Relaxed surfaces of NdCa4V3O13 (P-3)

Miller indices refer to the conventional cell with roughly a = 9.8 Å, c = 7.0 Å. A slab's termination, or an adsorbate's site, needn't be the most stable one. Unless it was free, the lattice is the bulk crystal's, which may come from another functional.

A (01-11) slab with H added as an adsorbate (16 Ca, 1 H, 4 Nd, 52 O and 12 V atoms, net moment 1 μB), relaxed in r2SCAN+U with the first 23 atoms held:
85
Lattice="9.8492 0 0 -4.9246 11.0064 0 0 0 27.44" pbc="T T F"
O 5.611 7.287 6.564
O 4.603 2.154 7.489
O -1.597 7.549 7.536
Ca 4.144 8.766 7.671
V -3.195 7.145 7.859
O -1.649 10.532 7.902
Ca 4.529 4.347 7.963
O 4.436 10.809 8.339
V 4.001 0.941 8.527
O 3.618 6.568 8.602
Ca 7.548 0.903 8.713
O 2.254 4.256 8.666
O 6.466 5.604 8.68
O 0.641 6.521 8.705
O 2.176 9.241 8.812
Nd -0.233 8.74 8.988
O 5.996 8.245 9.057
V 2.123 5.854 9.173
O 5.354 0.226 9.353
Ca -3.562 10.645 9.507
O 2.903 1.495 9.7
O 7.16 2.963 9.717
Ca -1.106 4.856 9.993
O 4.596 4.125 10.26
V 2.586 9.483 10.497
Nd 5.032 6.547 10.634
O -1.642 9.64 10.78
O 7.608 0.129 10.907
V 6.074 3.508 10.906
O 2.254 5.826 10.883
O -0.946 7.043 10.878
Ca 2.214 3.343 10.957
O 0.026 3.35 11.041
O 3.931 8.625 11.082
O 1.137 8.934 11.206
Ca 5.061 0.062 11.639
O 6.797 4.89 11.615
O 0.853 0.348 11.71
V -1.744 8.239 11.793
O 5.752 2.289 12.045
O -3.34 7.739 12.136
Ca 8.823 1.844 12.233
Ca 1.019 6.954 12.705
O 3.332 1.058 12.81
O 4.12 6.49 12.91
V 1.73 0.556 13.129
O -0.839 8.461 13.197
O 3.037 3.894 13.325
Ca 4.788 8.698 13.372
O 3.769 10.867 13.71
O 5.881 0.144 13.868
O -0.055 5.446 13.883
O 0.918 1.751 14.045
V 3.761 5.276 14.038
Ca -2.237 5.455 13.992
O 2.256 8.653 14.047
O 7.595 2.98 14.077
O -3.282 10.162 14.144
Nd 4.797 2.243 14.298
V 2.327 10.314 14.428
O 5.222 4.645 14.712
Ca 1.079 3.947 14.928
O 2.66 5.84 15.201
O -2.83 7.296 15.292
Ca -1.315 9.144 15.369
O 4.553 8.681 15.686
V 7.698 2.944 15.786
Nd 0.197 0.076 15.912
O 3.834 0.525 15.888
O 2.722 10.606 16.101
O 6.196 2.21 16.33
O -0.664 2.292 16.267
O 3.305 3.156 16.254
O 7.539 4.529 16.313
Ca 2.401 7.911 16.251
V 5.87 7.694 16.492
O 0.512 8.985 16.613
Ca 5.236 4.353 17.009
V 3.165 1.62 17.082
O -3.219 9.405 17.074
Ca 5.707 0.031 17.251
O 1.586 1.179 17.453
O 5.046 6.528 17.451
H -2.858 9.605 17.941
O 4.228 1.513 18.37

A (01-11) slab with H added as an adsorbate (16 Ca, 1 H, 4 Nd, 52 O and 12 V atoms, net moment 1 μB), relaxed in r2SCAN+U with the first 23 atoms held:
85
Lattice="9.8492 0 0 -4.9246 11.0064 0 0 0 27.44" pbc="T T F"
O 5.611 7.287 6.564
O 4.603 2.154 7.489
O -1.597 7.549 7.536
Ca 4.144 8.766 7.671
V -3.195 7.145 7.859
O -1.649 10.532 7.902
Ca 4.529 4.347 7.963
O 4.436 10.809 8.339
V 4.001 0.941 8.527
O 3.618 6.568 8.602
Ca 7.548 0.903 8.713
O 2.254 4.256 8.666
O 6.466 5.604 8.68
O 0.641 6.521 8.705
O 2.176 9.241 8.812
Nd -0.233 8.74 8.988
O 5.996 8.245 9.057
V 2.123 5.854 9.173
O 5.354 0.226 9.353
Ca -3.562 10.645 9.507
O 2.903 1.495 9.7
O 7.16 2.963 9.717
Ca -1.106 4.856 9.993
O 4.604 4.109 10.272
V 2.582 9.486 10.49
Nd 5.043 6.529 10.623
O -1.64 9.648 10.773
O 7.611 0.129 10.907
V 6.083 3.496 10.928
O 2.255 5.824 10.88
O -0.932 7.051 10.894
Ca 2.222 3.345 10.955
O 0.032 3.361 11.056
O 3.925 8.611 11.053
O 1.132 8.946 11.199
O 6.811 4.891 11.612
Ca 5.073 0.074 11.655
O 0.826 0.344 11.708
V -1.748 8.253 11.795
O 5.779 2.299 12.093
O -3.35 7.748 12.109
Ca 8.816 1.839 12.225
Ca 1.013 6.985 12.669
O 3.315 1.025 12.8
O 4.122 6.476 12.89
V 1.712 0.536 13.125
O -0.864 8.496 13.205
O 3.021 3.885 13.325
Ca 4.753 8.712 13.27
O 3.762 10.863 13.722
O 5.882 0.156 13.906
O -0.019 5.504 13.888
V 3.788 5.258 14.021
Ca -2.202 5.436 13.978
O 2.242 8.654 14.007
O 0.93 1.724 14.074
O 7.817 2.996 14.092
O -3.32 10.128 14.117
Nd 4.678 2.186 14.394
V 2.323 10.303 14.441
O 5.259 4.615 14.661
Ca 1.093 3.963 14.858
O 2.714 5.815 15.21
O -2.89 7.285 15.246
Ca -1.369 9.199 15.423
O 4.499 8.543 15.57
V 7.771 2.927 15.793
Nd -4.703 11.004 15.921
O 3.785 0.552 15.951
O 2.756 10.531 16.118
Ca 2.291 7.869 16.203
O 6.245 2.216 16.282
O 3.366 3.217 16.315
O 7.618 4.521 16.3
O -0.632 2.234 16.382
V 5.857 7.844 16.405
O 0.49 8.971 16.561
Ca 5.343 4.451 16.954
O -3.289 9.283 17.015
Ca 5.685 0.016 17.234
V 3.236 1.726 17.271
O 5.266 6.638 17.453
O 1.427 1.191 17.609
H 0.8 1.908 17.779
O 4.358 1.449 18.486

A (01-11) slab with H added as an adsorbate (16 Ca, 1 H, 4 Nd, 52 O and 12 V atoms, net moment 1 μB), relaxed in r2SCAN+U with the first 23 atoms held:
85
Lattice="9.8492 0 0 -4.9246 11.0064 0 0 0 27.44" pbc="T T F"
O 5.611 7.287 6.564
O 4.603 2.154 7.489
O -1.597 7.549 7.536
Ca 4.144 8.766 7.671
V -3.195 7.145 7.859
O -1.649 10.532 7.902
Ca 4.529 4.347 7.963
O 4.436 10.809 8.339
V 4.001 0.941 8.527
O 3.618 6.568 8.602
Ca 7.548 0.903 8.713
O 2.254 4.256 8.666
O 6.466 5.604 8.68
O 0.641 6.521 8.705
O 2.176 9.241 8.812
Nd -0.233 8.74 8.988
O 5.996 8.245 9.057
V 2.123 5.854 9.173
O 5.354 0.226 9.353
Ca -3.562 10.645 9.507
O 2.903 1.495 9.7
O 7.16 2.963 9.717
Ca -1.106 4.856 9.993
O 4.58 4.118 10.258
V 2.609 9.504 10.48
Nd 5.059 6.538 10.644
O -1.628 9.633 10.759
O 7.644 0.147 10.895
V 6.052 3.479 10.893
O 2.241 5.816 10.884
O -0.895 7.002 10.879
Ca 2.218 3.347 10.961
O 3.964 8.638 11.04
O 0.028 3.422 11.169
O 1.175 8.96 11.217
Ca 5.005 0.022 11.638
O 6.777 4.842 11.624
O 0.839 0.375 11.712
V -1.791 8.219 11.836
O 5.726 2.256 12.024
Ca 8.791 1.857 12.243
O 6.459 7.523 12.292
Ca 0.955 7.042 12.539
O 3.323 1.09 12.824
O 3.928 6.519 12.915
V 1.729 0.565 13.124
O -0.828 8.353 13.313
Ca 4.772 8.732 13.252
O 2.961 3.904 13.385
O 3.763 10.893 13.728
O 5.887 0.179 13.891
Ca 7.349 5.576 13.865
O 7.502 3.051 14.03
O 2.228 8.68 14.028
O 0.92 1.742 14.07
V 3.658 5.319 14.062
O -0.104 5.47 14.137
O -3.303 10.162 14.124
Nd 4.831 2.29 14.28
V 2.321 10.324 14.437
O 5.185 4.749 14.662
H -0.129 6.121 14.855
Ca 1.188 3.76 15.133
O 2.59 5.83 15.294
O -2.869 7.314 15.356
Ca -1.356 9.186 15.369
O 4.51 8.585 15.548
V 7.69 3.033 15.734
Nd 0.198 0.084 15.915
O 3.846 0.582 15.863
O 2.741 10.568 16.126
O -0.653 2.375 16.17
O 7.533 4.623 16.246
Ca 2.342 7.939 16.248
O 6.221 2.284 16.329
O 3.372 3.225 16.263
V 5.832 7.912 16.452
O 0.486 8.989 16.59
Ca 5.285 4.53 16.959
V 3.189 1.669 17.064
O -3.342 9.355 17.064
Ca 5.691 0.035 17.241
O 1.564 1.335 17.333
O 5.167 6.715 17.481
O 4.205 1.492 18.374

A (01-11) slab with H added as an adsorbate (16 Ca, 1 H, 4 Nd, 52 O and 12 V atoms, net moment 1 μB), relaxed in r2SCAN+U with the first 23 atoms held:
85
Lattice="9.8492 0 0 -4.9246 11.0064 0 0 0 27.44" pbc="T T F"
O 5.611 7.287 6.564
O 4.603 2.154 7.489
O -1.597 7.549 7.536
Ca 4.144 8.766 7.671
V -3.195 7.145 7.859
O -1.649 10.532 7.902
Ca 4.529 4.347 7.963
O 4.436 10.809 8.339
V 4.001 0.941 8.527
O 3.618 6.568 8.602
Ca 7.548 0.903 8.713
O 2.254 4.256 8.666
O 6.466 5.604 8.68
O 0.641 6.521 8.705
O 2.176 9.241 8.812
Nd -0.233 8.74 8.988
O 5.996 8.245 9.057
V 2.123 5.854 9.173
O 5.354 0.226 9.353
Ca -3.562 10.645 9.507
O 2.903 1.495 9.7
O 7.16 2.963 9.717
Ca -1.106 4.856 9.993
O 4.491 4.221 10.292
V 2.594 9.491 10.485
Nd 5.079 6.494 10.628
O -1.649 9.623 10.807
O 7.622 0.128 10.91
V 6.015 3.482 10.901
O 2.192 5.854 10.888
Ca 2.273 3.379 10.956
O -0.901 7.036 10.951
O 3.929 8.619 11.06
O 0.063 3.466 11.204
O 1.14 8.949 11.206
Ca 5.055 0.086 11.641
O 6.78 4.993 11.576
O 0.802 0.344 11.722
V -1.731 8.236 11.838
O 5.618 2.241 12.1
Ca 8.769 1.886 12.181
O -3.321 7.722 12.204
Ca 1.081 7.049 12.58
O 3.294 1.015 12.84
O 4.003 6.518 12.932
V 1.693 0.543 13.138
O -0.817 8.456 13.243
Ca 4.744 8.76 13.247
O 2.946 3.92 13.377
O 3.736 10.903 13.747
Ca 7.343 5.437 13.813
O 5.865 0.138 13.942
O 7.594 3.039 14.03
O 2.242 8.663 14.023
O 0.923 1.727 14.103
V 3.682 5.307 14.064
O -0.11 5.568 14.124
O -3.335 10.141 14.145
Nd 4.794 2.26 14.257
V 2.315 10.309 14.464
O 5.18 4.689 14.687
H -0.196 6.173 14.875
Ca 1.165 3.785 15.077
O -2.87 7.277 15.244
O 2.594 5.837 15.27
Ca -1.386 9.197 15.398
O 4.513 8.557 15.549
V 7.71 2.989 15.739
Nd 0.209 0.055 15.947
O 3.805 0.555 15.892
O -0.642 2.337 16.211
O 2.751 10.532 16.154
O 6.22 2.241 16.294
O 3.289 3.205 16.274
O 7.543 4.573 16.26
Ca 2.348 7.927 16.255
V 5.857 7.844 16.389
O 0.481 8.979 16.554
Ca 5.281 4.434 16.979
O -3.286 9.265 17.023
V 3.158 1.652 17.089
Ca 5.683 0.038 17.223
O 1.562 1.243 17.427
O 5.218 6.639 17.421
O 4.233 1.533 18.362

A (01-11) slab with H added as an adsorbate (16 Ca, 1 H, 4 Nd, 52 O and 12 V atoms, net moment 1 μB), relaxed in r2SCAN+U with the first 23 atoms held:
85
Lattice="9.8492 0 0 -4.9246 11.0064 0 0 0 27.44" pbc="T T F"
O 5.611 7.287 6.564
O 4.603 2.154 7.489
O -1.597 7.549 7.536
Ca 4.144 8.766 7.671
V -3.195 7.145 7.859
O -1.649 10.532 7.902
Ca 4.529 4.347 7.963
O 4.436 10.809 8.339
V 4.001 0.941 8.527
O 3.618 6.568 8.602
Ca 7.548 0.903 8.713
O 2.254 4.256 8.666
O 6.466 5.604 8.68
O 0.641 6.521 8.705
O 2.176 9.241 8.812
Nd -0.233 8.74 8.988
O 5.996 8.245 9.057
V 2.123 5.854 9.173
O 5.354 0.226 9.353
Ca -3.562 10.645 9.507
O 2.903 1.495 9.7
O 7.16 2.963 9.717
Ca -1.106 4.856 9.993
O 4.607 4.113 10.272
V 2.57 9.482 10.492
Nd 5.036 6.534 10.63
O -1.645 9.648 10.775
O 7.607 0.12 10.927
V 6.086 3.5 10.92
O 2.265 5.825 10.881
O -0.97 7.043 10.861
Ca 2.217 3.345 10.972
O 3.913 8.605 11.047
O 0.027 3.358 11.057
O 1.113 8.933 11.184
O 6.812 4.888 11.617
Ca 5.045 0.058 11.663
O 0.835 0.335 11.723
V -1.759 8.242 11.777
O 5.78 2.277 12.063
O -3.363 7.772 12.114
Ca 8.833 1.828 12.258
Ca 1.077 7.003 12.704
O 3.303 1.094 12.799
O 4.124 6.5 12.911
V 1.712 0.582 13.141
O -0.854 8.449 13.185
Ca 4.721 8.774 13.268
O 3.074 3.915 13.368
O 3.859 10.901 13.822
O 5.699 0.073 13.945
O 0.064 5.476 13.946
O 0.933 1.792 14.046
Ca -2.123 5.451 13.986
O 2.258 8.605 13.995
O 7.667 2.971 14.072
V 3.832 5.292 14.058
O -3.267 10.186 14.168
Nd 4.806 2.231 14.311
V 2.302 10.36 14.399
O 5.318 4.655 14.669
Ca 1.18 3.954 14.972
O 2.821 5.829 15.317
O -2.708 7.322 15.265
Ca -1.37 9.3 15.257
O 4.628 8.512 15.578
V 7.756 2.941 15.78
Nd 0.176 0.008 15.969
O 3.892 0.538 15.952
Ca 2.465 7.972 16.112
O 2.707 10.427 16.217
O -0.656 2.233 16.299
O 6.238 2.243 16.339
O 3.381 3.175 16.283
O 7.646 4.538 16.29
V 6.007 7.848 16.415
O 0.386 8.871 16.892
Ca 5.341 4.46 16.955
O -3.16 9.287 17.027
V 3.192 1.645 17.122
Ca 5.777 0.162 17.291
O 1.601 1.223 17.42
O 5.451 6.638 17.478
H -0.15 8.356 17.507
O 4.251 1.516 18.417

A (01-11) slab with H added as an adsorbate (16 Ca, 1 H, 4 Nd, 52 O and 12 V atoms, net moment 1 μB), relaxed in r2SCAN+U with the first 23 atoms held:
85
Lattice="9.8492 0 0 -4.9246 11.0064 0 0 0 27.44" pbc="T T F"
O 5.611 7.287 6.564
O 4.603 2.154 7.489
O -1.597 7.549 7.536
Ca 4.144 8.766 7.671
V -3.195 7.145 7.859
O -1.649 10.532 7.902
Ca 4.529 4.347 7.963
O 4.436 10.809 8.339
V 4.001 0.941 8.527
O 3.618 6.568 8.602
Ca 7.548 0.903 8.713
O 2.254 4.256 8.666
O 6.466 5.604 8.68
O 0.641 6.521 8.705
O 2.176 9.241 8.812
Nd -0.233 8.74 8.988
O 5.996 8.245 9.057
V 2.123 5.854 9.173
O 5.354 0.226 9.353
Ca -3.562 10.645 9.507
O 2.903 1.495 9.7
O 7.16 2.963 9.717
Ca -1.106 4.856 9.993
O 4.599 4.126 10.263
V 2.57 9.488 10.49
Nd 5.024 6.539 10.637
O -1.64 9.643 10.774
O 7.613 0.126 10.915
V 6.083 3.517 10.905
O 2.258 5.827 10.882
O -0.958 7.041 10.882
Ca 2.209 3.349 10.974
O 3.922 8.62 11.044
O 0.016 3.339 11.065
O 1.13 8.935 11.207
Ca 5.053 0.076 11.65
O 6.805 4.906 11.608
O 0.833 0.267 11.756
V -1.756 8.244 11.784
O 5.771 2.303 12.045
O -3.362 7.768 12.116
Ca 8.818 1.809 12.295
Ca 1.039 6.984 12.738
O 3.312 1.105 12.798
O 4.086 6.552 12.923
V 1.73 0.577 13.152
O -0.879 8.46 13.207
Ca 4.765 8.856 13.213
O 3.072 3.936 13.34
O 5.823 0.173 13.819
O 0.02 5.457 13.947
O 3.807 10.92 13.869
O 0.929 1.795 14.027
V 3.818 5.308 14.044
Ca -2.165 5.441 13.985
O 7.631 2.992 14.096
O 2.046 8.572 14.192
O -3.247 10.195 14.198
Nd 4.846 2.235 14.296
V 2.259 10.289 14.474
O 5.309 4.679 14.655
Ca 1.166 3.939 14.955
O 2.795 5.798 15.315
O -2.734 7.279 15.319
Ca -1.381 9.221 15.327
O 4.606 8.505 15.473
V 7.745 2.949 15.803
O 3.955 0.478 15.938
Nd 0.147 0.017 15.957
O -0.649 2.253 16.305
O 3.411 3.129 16.252
O 7.602 4.538 16.329
Ca 2.517 7.886 16.254
O 2.735 10.34 16.274
O 6.247 2.218 16.357
V 5.92 7.839 16.388
Ca 5.3 4.465 16.939
O 0.395 8.828 16.999
O -3.258 9.262 17.039
V 3.228 1.596 17.088
Ca 5.808 0.129 17.32
O 1.633 1.193 17.375
O 5.211 6.668 17.419
H -0.137 8.353 17.647
O 4.255 1.479 18.409

A (01-11) slab with H added as an adsorbate (16 Ca, 1 H, 4 Nd, 52 O and 12 V atoms, net moment 1 μB), relaxed in r2SCAN+U with the first 23 atoms held:
85
Lattice="9.8492 0 0 -4.9246 11.0064 0 0 0 27.44" pbc="T T F"
O 5.611 7.287 6.564
O 4.603 2.154 7.489
O -1.597 7.549 7.536
Ca 4.144 8.766 7.671
V -3.195 7.145 7.859
O -1.649 10.532 7.902
Ca 4.529 4.347 7.963
O 4.436 10.809 8.339
V 4.001 0.941 8.527
O 3.618 6.568 8.602
Ca 7.548 0.903 8.713
O 2.254 4.256 8.666
O 6.466 5.604 8.68
O 0.641 6.521 8.705
O 2.176 9.241 8.812
Nd -0.233 8.74 8.988
O 5.996 8.245 9.057
V 2.123 5.854 9.173
O 5.354 0.226 9.353
Ca -3.562 10.645 9.507
O 2.903 1.495 9.7
O 7.16 2.963 9.717
Ca -1.106 4.856 9.993
O 4.604 4.104 10.273
V 2.579 9.498 10.487
Nd 5.023 6.533 10.642
O -1.632 9.648 10.763
O 7.604 0.139 10.915
V 6.084 3.497 10.921
O 2.262 5.827 10.884
O -0.91 7.05 10.894
Ca 2.235 3.36 11.004
O 3.937 8.645 11.03
O 0.029 3.348 11.07
O 1.141 8.947 11.214
Ca 5.049 0.072 11.641
O 6.816 4.884 11.609
O 0.78 0.282 11.769
V -1.726 8.256 11.786
O 5.796 2.277 12.079
O -3.324 7.777 12.088
Ca 8.793 1.843 12.242
Ca 0.988 6.941 12.658
O 3.269 1.026 12.791
O 4.214 6.587 12.878
V 1.679 0.544 13.167
O -0.853 8.523 13.208
Ca 4.793 8.76 13.217
O 2.996 3.827 13.362
O 3.712 10.837 13.772
O 5.81 0.115 13.923
O -0.096 5.501 13.869
V 3.777 5.333 14.002
Ca -2.278 5.354 13.991
O 0.872 1.707 14.133
O 7.782 2.919 14.144
O 2.097 8.616 14.07
O -3.314 10.139 14.181
Nd 4.677 2.286 14.279
V 2.254 10.269 14.433
O 5.306 4.549 14.614
Ca 1.136 4.011 14.822
O 2.63 5.813 15.261
O -2.88 7.267 15.257
Ca -1.466 9.188 15.314
O 4.502 8.572 15.544
V 7.671 2.871 15.846
O 3.82 0.466 15.944
Nd 0.158 0.019 15.965
O 2.564 10.367 16.146
Ca 2.424 7.793 16.189
O 6.105 2.207 16.298
O 3.296 3.123 16.298
O 7.586 4.467 16.37
V 5.84 7.836 16.388
O -0.888 2.02 16.517
Ca 5.233 4.461 16.857
O 0.356 8.815 16.935
O -3.264 9.229 17.031
V 3.13 1.592 17.112
Ca 5.684 0.157 17.297
O 1.543 1.163 17.428
O 5.167 6.663 17.422
H -0.185 8.342 17.579
O 4.175 1.447 18.417

A (01-11) slab with H added as an adsorbate (16 Ca, 1 H, 4 Nd, 52 O and 12 V atoms, net moment 1 μB), relaxed in r2SCAN+U with the first 23 atoms held:
85
Lattice="9.8492 0 0 -4.9246 11.0064 0 0 0 27.44" pbc="T T F"
O 5.611 7.287 6.564
O 4.603 2.154 7.489
O -1.597 7.549 7.536
Ca 4.144 8.766 7.671
V -3.195 7.145 7.859
O -1.649 10.532 7.902
Ca 4.529 4.347 7.963
O 4.436 10.809 8.339
V 4.001 0.941 8.527
O 3.618 6.568 8.602
Ca 7.548 0.903 8.713
O 2.254 4.256 8.666
O 6.466 5.604 8.68
O 0.641 6.521 8.705
O 2.176 9.241 8.812
Nd -0.233 8.74 8.988
O 5.996 8.245 9.057
V 2.123 5.854 9.173
O 5.354 0.226 9.353
Ca -3.562 10.645 9.507
O 2.903 1.495 9.7
O 7.16 2.963 9.717
Ca -1.106 4.856 9.993
O 4.584 4.117 10.249
V 2.596 9.499 10.484
Nd 5.021 6.543 10.647
O -1.617 9.609 10.791
O 7.605 0.142 10.906
V 6.058 3.5 10.895
O 2.26 5.843 10.889
O -0.881 7.013 10.936
Ca 2.242 3.355 11.028
O 3.964 8.661 11.026
O 0.035 3.43 11.15
O 1.164 8.925 11.211
O 6.777 4.895 11.591
Ca 5.075 0.053 11.661
O 0.817 0.316 11.707
V -1.696 8.219 11.826
O 5.727 2.292 12.034
O -3.291 7.712 12.148
Ca 8.812 1.85 12.247
Ca 1.118 7.023 12.683
O 3.312 1.008 12.78
O 4.187 6.566 12.875
V 1.715 0.527 13.117
O -0.801 8.47 13.236
Ca 4.768 8.75 13.26
O 2.946 3.804 13.374
O 3.764 10.913 13.737
O 5.889 0.202 13.897
Ca 7.242 5.434 13.907
O 0.923 1.72 14.049
O 7.625 3.022 14.012
V 3.663 5.335 14.005
O -0.256 5.537 14.009
O 2.241 8.711 13.985
O -3.312 10.14 14.138
Nd 4.704 2.298 14.289
V 2.321 10.35 14.444
O 5.188 4.609 14.668
H -0.242 6.109 14.789
Ca 1.162 3.836 14.966
O 2.331 5.926 15.014
O -2.909 7.306 15.244
Ca -1.409 9.199 15.409
O 4.482 8.586 15.554
V 7.707 2.974 15.721
Nd 0.205 0.07 15.944
O 3.771 0.582 15.88
O 2.74 10.574 16.13
O -0.65 2.316 16.198
O 7.557 4.566 16.235
Ca 2.305 7.891 16.187
O 6.211 2.243 16.282
O 3.26 3.227 16.301
V 5.816 7.863 16.396
O 0.47 9.001 16.521
Ca 5.281 4.446 16.929
O -3.314 9.273 17.036
V 3.131 1.667 17.104
Ca 5.67 0.054 17.207
O 1.546 1.235 17.449
O 5.169 6.65 17.407
O 4.215 1.521 18.364

A (01-11) slab with H added as an adsorbate (16 Ca, 1 H, 4 Nd, 52 O and 12 V atoms, net moment 1 μB), relaxed in r2SCAN+U with the first 23 atoms held:
85
Lattice="9.8492 0 0 -4.9246 11.0064 0 0 0 27.44" pbc="T T F"
O 5.611 7.287 6.564
O 4.603 2.154 7.489
O -1.597 7.549 7.536
Ca 4.144 8.766 7.671
V -3.195 7.145 7.859
O -1.649 10.532 7.902
Ca 4.529 4.347 7.963
O 4.436 10.809 8.339
V 4.001 0.941 8.527
O 3.618 6.568 8.602
Ca 7.548 0.903 8.713
O 2.254 4.256 8.666
O 6.466 5.604 8.68
O 0.641 6.521 8.705
O 2.176 9.241 8.812
Nd -0.233 8.74 8.988
O 5.996 8.245 9.057
V 2.123 5.854 9.173
O 5.354 0.226 9.353
Ca -3.562 10.645 9.507
O 2.903 1.495 9.7
O 7.16 2.963 9.717
Ca -1.106 4.856 9.993
O 4.601 4.117 10.271
V 2.587 9.489 10.479
Nd 5.05 6.543 10.639
O -0.993 7.034 10.839
O -1.636 9.636 10.807
O 7.621 0.123 10.911
V 6.086 3.509 10.909
O 2.249 5.832 10.885
Ca 2.195 3.34 10.993
O 3.932 8.61 11.013
O 0.003 3.407 11.175
O 1.137 8.924 11.183
O 6.796 4.913 11.608
Ca 5.103 0.057 11.674
O 0.834 0.311 11.72
V -1.746 8.22 11.8
O 5.797 2.295 12.052
O -3.343 7.731 12.179
Ca 8.815 1.757 12.364
Ca 1.235 7.136 12.705
O 3.36 1.107 12.761
O 4.062 6.5 12.896
V 1.773 0.569 13.104
O -0.791 8.382 13.185
Ca 4.646 8.912 13.245
O 3.048 3.914 13.373
O 5.848 0.16 13.87
Ca -2.368 5.48 13.917
O 1.001 1.783 14.021
O 7.666 3.085 14.032
O 2.414 8.596 14.003
O 3.763 10.939 13.963
V 3.792 5.3 14.052
O -3.199 10.185 14.111
O 0.022 5.564 14.155
Nd 4.862 2.236 14.304
O 5.303 4.704 14.659
V 2.174 10.268 14.692
H -0.059 6.178 14.898
Ca 1.288 3.774 15.122
O 2.738 5.813 15.291
O -2.583 7.293 15.315
Ca -1.258 9.311 15.28
O 4.744 8.499 15.5
V 7.819 3.011 15.736
Nd 0.225 0.061 15.932
O 3.926 0.592 15.914
O 0.812 9.231 16.094
O -0.506 2.427 16.187
Ca 2.632 7.935 16.195
O 6.338 2.248 16.305
O 3.436 3.218 16.273
O 7.632 4.595 16.256
V 6.078 7.863 16.398
O 2.979 10.532 16.404
Ca 5.386 4.477 16.966
O -3.113 9.3 17.024
V 3.269 1.674 17.118
Ca 5.879 0.131 17.267
O 1.666 1.314 17.412
O 5.408 6.668 17.433
O 4.334 1.541 18.404

A (01-11) slab (16 Ca, 4 Nd, 52 O and 12 V atoms), relaxed in r2SCAN+U with the first 23 atoms held:
84
Lattice="9.8492 0 0 -4.9246 11.0064 0 0 0 27.44" pbc="T T F"
O 5.611 7.287 6.564
O 4.603 2.154 7.489
O -1.597 7.549 7.536
Ca 4.144 8.766 7.671
V -3.195 7.145 7.859
O -1.649 10.532 7.902
Ca 4.529 4.347 7.963
O 4.436 10.809 8.339
V 4.001 0.941 8.527
O 3.618 6.568 8.602
Ca 7.548 0.903 8.713
O 2.254 4.256 8.666
O 6.466 5.604 8.68
O 0.641 6.521 8.705
O 2.176 9.241 8.812
Nd -0.233 8.74 8.988
O 5.996 8.245 9.057
V 2.123 5.854 9.173
O 5.354 0.226 9.353
Ca -3.562 10.645 9.507
O 2.903 1.495 9.7
O 7.16 2.963 9.717
Ca -1.106 4.856 9.993
O 4.596 4.123 10.257
V 2.583 9.485 10.493
Nd 5.032 6.538 10.63
O -1.634 9.638 10.782
O 7.61 0.128 10.91
V 6.073 3.505 10.906
O 2.252 5.823 10.881
O -0.932 7.039 10.901
O 0.026 3.349 11.043
Ca 2.217 3.344 10.962
O 3.934 8.624 11.059
O 1.138 8.933 11.205
O 6.796 4.891 11.613
Ca 5.065 0.061 11.653
O 0.851 0.329 11.721
V -1.742 8.241 11.802
O 5.746 2.288 12.041
O -3.344 7.742 12.119
Ca 8.828 1.84 12.243
Ca 1.012 6.954 12.696
O 3.336 1.053 12.821
O 4.095 6.506 12.901
V 1.733 0.555 13.138
O -0.859 8.47 13.218
O 3.044 3.904 13.328
Ca 4.776 8.733 13.289
O 3.778 10.867 13.736
O 5.907 0.169 13.882
O -0.036 5.447 13.898
O 0.924 1.756 14.04
V 3.767 5.288 14.036
Ca -2.225 5.449 13.979
O 2.231 8.666 14.03
O 7.59 2.969 14.06
O -3.299 10.163 14.157
Nd 4.808 2.255 14.312
V 2.334 10.315 14.448
O 5.244 4.67 14.685
Ca 1.096 3.94 14.946
O 2.682 5.83 15.226
O -2.91 7.3 15.238
Ca -1.369 9.156 15.432
O 4.489 8.569 15.589
V 7.718 2.939 15.768
O 3.846 0.549 15.884
Nd 0.225 0.055 15.953
O 2.74 10.558 16.129
O -0.649 2.273 16.237
Ca 2.294 7.891 16.228
O 6.223 2.225 16.339
O 3.375 3.189 16.262
O 7.588 4.537 16.274
V 5.843 7.853 16.413
O 0.481 8.991 16.601
Ca 5.314 4.447 16.979
O -3.28 9.268 17.037
V 3.187 1.649 17.082
Ca 5.698 0.028 17.27
O 1.589 1.243 17.405
O 5.244 6.64 17.452
O 4.231 1.506 18.377
